Relaxed crystal structures

TiW7 (Im-3m), relaxed in r2SCAN:
{"group": "Im-3m", "cell": {"a": 6.325}, "sites": [["Ti", "2a", 0, 0, 0], ["W", "6b", 0, 0.5, 0.5], ["W", "8c", 0.25, 0.25, 0.25]]}

TiW4 (R-3m), relaxed in r2SCAN:
{"group": "R-3m", "cell": {"a": 4.457, "c": 13.791}, "sites": [["Ti", "3a", 0, 0, 0], ["W", "6c", 0, 0, 0.2038], ["W", "6c", 0, 0, 0.4015]]}

TiW3Re2 (P-3m1), relaxed in r2SCAN:
{"group": "P-3m1", "cell": {"a": 4.425, "c": 5.449}, "sites": [["Ti", "1a", 0, 0, 0], ["W", "1b", 0, 0, 0.5], ["Re", "2d", "1/3", "2/3", 0.1668], ["W", "2d", "1/3", "2/3", 0.6714]]}

TiW5Re2 (R-3m), relaxed in r2SCAN:
{"group": "R-3m", "cell": {"a": 4.436, "c": 21.867}, "sites": [["Ti", "3a", 0, 0, 0], ["W", "3b", 0, 0, 0.5], ["W", "6c", 0, 0, 0.1251], ["W", "6c", 0, 0, 0.2513], ["Re", "6c", 0, 0, 0.375]]}

TiW5Re4 (R-3m), relaxed in r2SCAN:
{"group": "R-3m", "cell": {"a": 4.431, "c": 27.129}, "sites": [["Ti", "3a", 0, 0, 0], ["W", "3b", 0, 0, 0.5], ["Re", "6c", 0, 0, 0.0993], ["W", "6c", 0, 0, 0.1998], ["Re", "6c", 0, 0, 0.3002], ["W", "6c", 0, 0, 0.3994]]}

TiW6Re3 (R-3m), relaxed in r2SCAN:
{"group": "R-3m", "cell": {"a": 4.44, "c": 27.235}, "sites": [["Ti", "3a", 0, 0, 0], ["Re", "3b", 0, 0, 0.5], ["W", "6c", 0, 0, 0.1003], ["W", "6c", 0, 0, 0.1999], ["Re", "6c", 0, 0, 0.2999], ["W", "6c", 0, 0, 0.3991]]}

TiW6Re3 (P4/mmm), relaxed in r2SCAN:
{"group": "P4/mmm", "cell": {"a": 3.139, "c": 15.744}, "sites": [["Ti", "1a", 0, 0, 0], ["Re", "2h", 0.5, 0.5, 0.0999], ["W", "2g", 0, 0, 0.1965], ["W", "2h", 0.5, 0.5, 0.2998], ["W", "2g", 0, 0, 0.3987], ["Re", "1d", 0.5, 0.5, 0.5]]}

TiW6Re3 (P4/mmm), relaxed in PBEsol:
{"group": "P4/mmm", "cell": {"a": 3.124, "c": 15.671}, "sites": [["Ti", "1a", 0, 0, 0], ["Re", "2h", 0.5, 0.5, 0.0991], ["W", "2g", 0, 0, 0.1964], ["W", "2h", 0.5, 0.5, 0.2995], ["W", "2g", 0, 0, 0.3985], ["Re", "1d", 0.5, 0.5, 0.5]]}

TiW6Re3 (P4/nmm), relaxed in r2SCAN:
{"group": "P4/nmm", "origin": 1, "cell": {"a": 4.443, "c": 15.704}, "sites": [["Re", "2a", 0, 0, 0], ["Ti", "2c", 0, 0.5, 0.0986], ["W", "2c", 0, 0.5, 0.9028], ["Re", "4f", 0, 0, 0.1979], ["W", "2c", 0, 0.5, 0.2967], ["W", "2c", 0, 0.5, 0.702], ["W", "4f", 0, 0, 0.3987], ["W", "2c", 0, 0.5, 0.4998]]}

TiW6Re3 (R-3m), relaxed in r2SCAN:
{"group": "R-3m", "cell": {"a": 4.445, "c": 54.332}, "sites": [["W", "3a", 0, 0, 0], ["Re", "6c", 0, 0, 0.0497], ["W", "6c", 0, 0, 0.0992], ["W", "6c", 0, 0, 0.1496], ["W", "6c", 0, 0, 0.2005], ["Re", "6c", 0, 0, 0.2508], ["Ti", "6c", 0, 0, 0.3005], ["Re", "6c", 0, 0, 0.3499], ["W", "6c", 0, 0, 0.3987], ["W", "6c", 0, 0, 0.4491], ["W", "3b", 0, 0, 0.5]]}
